Relaxed surfaces of Bi2Te3 (R-3m)

Miller indices refer to the conventional cell with roughly a = 4.4 Å, c = 31.3 Å. A slab's termination, or an adsorbate's site, needn't be the most stable one. Unless it was free, the lattice is the bulk crystal's, which may come from another functional.

A (0001) slab (Bi2Te3), relaxed in r2SCAN+rVV10:
5
Lattice="4.3928 0 0 -2.1964 3.8043 0 0 0 21.9666" pbc="T T F"
Te 0 0 7.231
Bi 2.196 1.268 8.94
Te 0 2.536 10.983
Bi 0 0 13.027
Te 2.196 1.268 14.735
